Relaxed surfaces of AgAs2O6 (C2/m)

Miller indices refer to the conventional cell with roughly a = 5.0 Å, b = 8.2 Å, c = 4.9 Å, beta = 96.6°. A slab's termination, or an adsorbate's site, needn't be the most stable one. Unless it was free, the lattice is the bulk crystal's, which may come from another functional.

A (001) slab with H added as an adsorbate (4 Ag, 8 As, 1 H and 24 O atoms, net moment 1 μB), relaxed in r2SCAN with the first 11 atoms held:
37
Lattice="4.9253 0 0 0 8.3045 0 0 0 24.1097" pbc="T T F"
Ag 0.795 0.001 6.205
O 2.739 -0.001 7.341
O 0.211 4.154 7.397
O 4.776 1.602 7.47
O 2.315 2.559 7.478
O 2.318 5.744 7.48
O 4.779 6.705 7.472
As 3.254 1.378 8.424
As 0.805 2.819 8.405
As 0.807 5.487 8.406
As 3.256 6.927 8.426
O 3.871 0.003 9.435
O 1.731 1.529 9.481
O 4.199 2.632 9.497
O 1.393 4.155 9.495
O 4.196 5.669 9.496
O 1.727 6.782 9.49
Ag 1.116 0.018 10.819
Ag 3.597 4.16 10.79
O 3.349 0.084 12.171
O 0.555 1.607 12.231
O 3.035 2.724 12.226
O 3.046 5.678 12.222
O 0.829 4.201 12.338
O 0.508 6.728 12.285
As 3.884 7.054 13.192
As 3.978 1.428 13.276
As 1.496 2.789 13.29
As 1.53 5.548 13.258
O 2.472 1.634 14.239
O 2.425 6.769 14.214
O 4.524 0.012 14.267
O 0.012 2.564 14.315
O 2.039 4.2 14.362
O 0.009 5.84 14.484
H 0.327 6.546 15.077
Ag 3.881 4.026 15.589

A (001) slab with H added as an adsorbate (4 Ag, 8 As, 1 H and 24 O atoms, net moment 1 μB), relaxed in r2SCAN with the first 11 atoms held:
37
Lattice="4.9253 0 0 0 8.3045 0 0 0 24.1097" pbc="T T F"
Ag 0.795 0.001 6.205
O 2.739 -0.001 7.341
O 0.211 4.154 7.397
O 4.776 1.602 7.47
O 2.315 2.559 7.478
O 2.318 5.744 7.48
O 4.779 6.705 7.472
As 3.254 1.378 8.424
As 0.805 2.819 8.405
As 0.807 5.487 8.406
As 3.256 6.927 8.426
O 3.853 0.004 9.446
O 1.72 1.496 9.491
O 4.2 2.609 9.491
O 1.403 4.152 9.491
O 4.206 5.703 9.485
O 1.724 6.803 9.494
Ag 1.138 0.006 10.804
Ag 3.592 4.162 10.809
O 3.329 0.018 12.245
O 0.563 1.566 12.198
O 0.904 4.216 12.249
O 0.586 6.823 12.221
O 2.995 2.608 12.319
O 3.062 5.696 12.26
As 3.98 1.355 13.231
As 1.438 2.842 13.238
As 1.538 5.597 13.276
As 3.975 6.964 13.285
O 4.858 2.587 14.236
O 4.586 0.047 14.283
O 0.028 5.8 14.265
O 2.475 6.763 14.288
O 2.37 1.543 14.353
O 2.012 4.145 14.356
H 1.89 0.696 14.468
Ag 3.948 4.241 15.516

A (001) slab with H added as an adsorbate (4 Ag, 8 As, 1 H and 24 O atoms, net moment 1 μB), relaxed in r2SCAN with the first 11 atoms held:
37
Lattice="4.9253 0 0 0 8.3045 0 0 0 24.1097" pbc="T T F"
Ag 0.795 0.001 6.205
O 2.739 -0.001 7.341
O 0.211 4.154 7.397
O 4.776 1.602 7.47
O 2.315 2.559 7.478
O 2.318 5.744 7.48
O 4.779 6.705 7.472
As 3.254 1.378 8.424
As 0.805 2.819 8.405
As 0.807 5.487 8.406
As 3.256 6.927 8.426
O 3.855 0.001 9.445
O 1.717 1.503 9.484
O 4.198 2.616 9.487
O 1.399 4.152 9.49
O 4.201 5.693 9.489
O 1.719 6.803 9.485
Ag 1.125 0.004 10.817
Ag 3.597 4.156 10.789
O 3.034 2.651 12.229
O 3.032 5.669 12.229
O 3.388 0.008 12.313
O 0.571 1.525 12.257
O 0.888 4.16 12.297
O 0.569 6.793 12.256
As 3.94 1.435 13.249
As 3.937 6.884 13.249
As 1.504 2.78 13.293
As 1.503 5.539 13.292
O 2.452 1.575 14.264
O 4.914 2.55 14.289
O 4.913 5.769 14.288
O 2.449 6.747 14.263
O 4.581 0.007 14.401
O 2.04 4.16 14.371
H 0.627 0.006 14.51
Ag 3.954 4.159 15.56

A (001) slab (4 Ag, 8 As and 24 O atoms), relaxed in r2SCAN with the first 11 atoms held:
36
Lattice="4.9253 0 0 0 8.3045 0 0 0 24.1097" pbc="T T F"
Ag 0.795 0.001 6.205
O 2.739 -0.001 7.341
O 0.211 4.154 7.397
O 4.776 1.602 7.47
O 2.315 2.559 7.478
O 2.318 5.744 7.48
O 4.779 6.705 7.472
As 3.254 1.378 8.424
As 0.805 2.819 8.405
As 0.807 5.487 8.406
As 3.256 6.927 8.426
O 3.869 0.001 9.431
O 1.719 1.487 9.486
O 4.196 2.637 9.493
O 1.411 4.152 9.479
O 4.199 5.671 9.494
O 1.721 6.819 9.487
Ag 1.199 0.001 10.817
Ag 3.658 4.153 10.799
O 3.446 0.002 12.137
O 0.661 1.517 12.122
O 3.138 2.667 12.129
O 3.137 5.64 12.129
O 0.659 6.788 12.122
O 0.989 4.153 12.184
As 4.052 1.335 13.209
As 1.603 2.776 13.191
As 1.602 5.532 13.19
As 4.05 6.972 13.21
O 2.541 1.594 14.137
O 0.08 2.553 14.144
O 0.079 5.754 14.144
O 2.539 6.715 14.136
O 4.646 0.001 14.22
O 2.118 4.154 14.273
Ag 4.062 4.153 15.411
